Relaxed structures from a DFT study of Cu substituting for Ru at the metastable form of the coincidence interface of RuAl(110) with O-terminated α-quartz SiO2(0001)

They can include metastable forms and reference structures, such as a clean host or a free molecule. Learned potentials proposed many of the starting structures, and made any amorphous part.

A slab (Al66CuO72Ru65Si30, net moment 8 μB), relaxed in r2SCAN with the first 38 atoms held:
234
Lattice="0 8.4365 0 -14.9137 0 0 0 0 36.83" pbc="T T F"
Si -7.109 1.477 15.143
Si -12.149 1.539 15.18
Si -4.589 5.694 15.153
Si -9.642 5.775 15.157
Si -14.53 5.957 15.245
Si -2.191 1.655 15.305
O -5.841 2.028 15.995
O -3.254 6.054 16.011
O -13.243 0.809 16.136
O -10.845 1.827 16.102
O -10.687 4.999 16.139
O -5.65 5.104 16.231
O -13.221 6.101 16.18
O -8.434 6.204 16.172
O -8.008 0.705 16.287
O -0.905 1.721 16.315
O -3.345 1.263 16.419
O -0.666 5.483 16.441
Al -2.251 5.518 17.443
Al -5.066 1.272 17.483
Al -14.29 1.354 17.501
Ru -9.938 3.483 17.603
Ru -6.444 3.463 17.618
Al -10.987 1.09 17.748
Al -8.128 5.328 17.744
Al -11.145 5.762 17.732
Ru -9.379 7.643 17.661
Ru -12.75 7.711 17.687
Ru -3.587 7.673 17.713
Al -8.199 1.656 17.82
Ru -0.695 3.489 17.815
Al -14.022 5.457 17.786
Ru -6.732 7.784 17.778
Al -2.129 1.328 17.915
Ru -3.637 3.45 17.902
Al -5.231 5.747 17.865
Ru -0.716 7.587 17.907
Ru -12.616 3.34 17.99
O -3.819 2.891 6.539
O -10.699 7.767 6.499
O -8.727 2.829 6.587
O -1.264 7.032 6.573
O -6.331 7.069 6.592
O -13.499 3.03 6.668
O -4.756 2.113 7.6
O -12.021 5.122 7.566
O -2.283 6.342 7.617
O -9.625 2.008 7.651
O -7.226 6.28 7.682
O -12.547 6.457 7.763
Si -13.149 3.913 7.932
Si -11.304 7.563 7.981
Si -8.734 3.276 8.139
Si -3.819 3.349 8.089
Si -6.302 7.538 8.138
Si -1.308 7.548 8.105
O -1.894 0.547 8.484
O -12.096 0.375 8.635
O -4.466 4.713 8.588
O -6.962 0.452 8.656
O -9.453 4.584 8.672
O -14.402 4.664 8.665
O -12.459 2.995 9.102
O -7.482 2.983 9.123
O -2.605 3.001 9.09
O -10.19 7.079 9.072
O -5.051 7.221 9.111
O -0.147 7.214 9.167
Si -12.057 1.569 9.708
Si -2.029 1.615 9.684
Si -4.546 5.822 9.748
Si -6.996 1.594 9.787
Si -14.495 5.814 9.769
Si -9.589 5.757 9.758
O -10.559 1.693 10.327
O -0.612 1.908 10.381
O -8.135 6.032 10.434
O -5.541 1.826 10.461
O -13.072 6.061 10.487
O -3.117 6.084 10.459
O -3.044 1.031 10.811
O -8.037 1.143 10.943
O -5.605 5.307 10.858
O -0.61 5.371 10.947
O -13.06 1.203 10.95
O -10.582 5.278 10.954
Si -9.538 1.324 11.506
Si -4.469 1.254 11.525
Si -7.061 5.506 11.521
Si -14.528 1.446 11.557
Si -12.03 5.561 11.596
Si -2.06 5.598 11.58
O -4.971 8.287 12.149
O -7.489 4.096 12.196
O -2.527 4.179 12.2
O -9.947 8.375 12.236
O -0.192 0.1 12.255
O -12.524 4.219 12.346
O -9.569 2.527 12.596
O -4.301 2.311 12.749
O -14.515 2.571 12.732
O -6.952 6.622 12.692
O -11.962 6.726 12.716
O -2 6.704 12.778
Si -8.538 3.542 13.297
Si -3.447 3.536 13.342
Si -5.947 7.715 13.303
Si -10.984 7.83 13.339
Si -13.545 3.64 13.443
Si -1.098 7.883 13.409
O -6.798 0.495 13.923
O -11.862 0.62 13.9
O -4.43 4.652 13.942
O -9.295 4.821 13.919
O -14.431 4.824 14.111
O -2.048 0.527 14.164
O -7.825 2.78 14.525
O -5.09 7.087 14.512
O -2.516 3.05 14.593
O -10.201 7.173 14.587
O -0.129 7.316 14.582
O -12.749 2.947 14.666
Ru -6.614 1.344 19.706
Ru -12.627 1.453 19.654
Ru -3.618 5.542 19.719
Ru -9.619 5.59 19.742
Ru -0.725 5.643 19.746
Ru -0.625 1.333 19.802
Ru -9.633 1.359 19.781
Ru -3.716 1.391 19.789
Al -8.135 3.475 19.767
Ru -12.593 5.539 19.766
Ru -6.676 5.599 19.782
Al -11.114 7.683 19.755
Al -5.129 7.683 19.81
Al -2.124 3.45 19.9
Al -14.213 3.522 19.935
Al -10.999 3.5 19.914
Al -5.221 3.5 19.856
Al -14.029 7.693 19.862
Al -8.159 7.697 19.863
Al -2.239 7.738 19.888
Al -14.074 1.364 21.919
Al -11.134 1.379 21.887
Al -8.114 1.35 21.879
Al -5.18 1.373 21.914
Al -2.175 1.357 21.898
Ru -12.608 3.481 21.93
Ru -9.59 3.464 21.939
Ru -6.669 3.482 21.912
Ru -3.668 3.467 21.931
Al -14.11 5.591 21.898
Al -11.097 5.574 21.899
Al -8.161 5.602 21.902
Al -5.135 5.576 21.873
Al -2.181 5.591 21.916
Ru -12.58 7.689 21.904
Ru -9.648 7.703 21.918
Ru -6.638 7.687 21.925
Ru -3.683 7.694 21.931
Ru -0.669 7.693 21.928
Ru -0.693 3.472 21.98
Ru -12.601 1.36 24.017
Ru -9.629 1.372 24.015
Ru -6.651 1.371 24.021
Ru -3.66 1.36 24.02
Ru -0.683 1.367 24.017
Al -11.127 3.474 24.03
Al -5.155 3.468 24.028
Ru -12.609 5.585 24.009
Ru -9.63 5.574 24.029
Ru -6.641 5.573 23.997
Ru -3.669 5.587 24.012
Ru -0.679 5.579 24.018
Al -14.089 7.692 24.031
Al -8.148 7.69 24.032
Al -5.162 7.696 24.042
Al -2.166 7.689 24.034
Al -14.081 3.472 24.059
Al -8.128 3.474 24.055
Al -2.193 3.474 24.067
Al -11.113 7.689 24.056
Al -8.122 1.344 26.092
Al -14.111 1.365 26.107
Al -11.127 1.363 26.104
Al -5.156 1.362 26.117
Al -2.166 1.366 26.132
Al -14.112 5.582 26.111
Al -11.133 5.581 26.1
Al -8.111 5.594 26.086
Al -5.17 5.58 26.086
Al -2.166 5.58 26.129
Ru -3.658 7.691 26.131
Ru -0.673 7.69 26.139
Ru -12.586 3.474 26.168
Ru -9.588 3.471 26.195
Ru -6.679 3.463 26.193
Ru -3.687 3.472 26.154
Ru -0.681 3.474 26.152
Ru -12.619 7.692 26.163
Ru -9.633 7.687 26.197
Ru -6.639 7.692 26.151
Ru -9.642 1.323 28.224
Al -14.114 3.477 28.199
Al -2.151 3.486 28.174
Ru -9.646 5.628 28.233
Ru -3.71 5.565 28.226
Al -14.098 7.69 28.223
Al -8.077 7.689 28.242
Al -5.131 7.677 28.204
Al -2.18 7.681 28.165
Ru -0.664 1.341 28.338
Ru -12.612 1.394 28.278
Ru -6.646 1.361 28.29
Ru -3.671 1.375 28.296
Al -11.008 3.472 28.274
Al -5.199 3.48 28.25
Ru -12.604 5.558 28.273
Ru -6.634 5.581 28.259
Al -11.247 7.7 28.314
Ru -8.156 3.5 28.396
Ru -0.676 5.607 28.36
Al -5.163 1.288 30.176
Al -2.186 1.379 30.176
Al -8.243 1.501 30.246
Al -8.146 5.545 30.228
Al -2.333 5.583 30.155
Cu -5.097 5.689 30.226
Ru -11.085 1.328 30.278
Al -14.074 1.692 30.29
Ru -12.4 3.482 30.321
Al -14.079 5.266 30.279
Ru -11.096 5.646 30.27
Ru -9.617 7.694 30.256
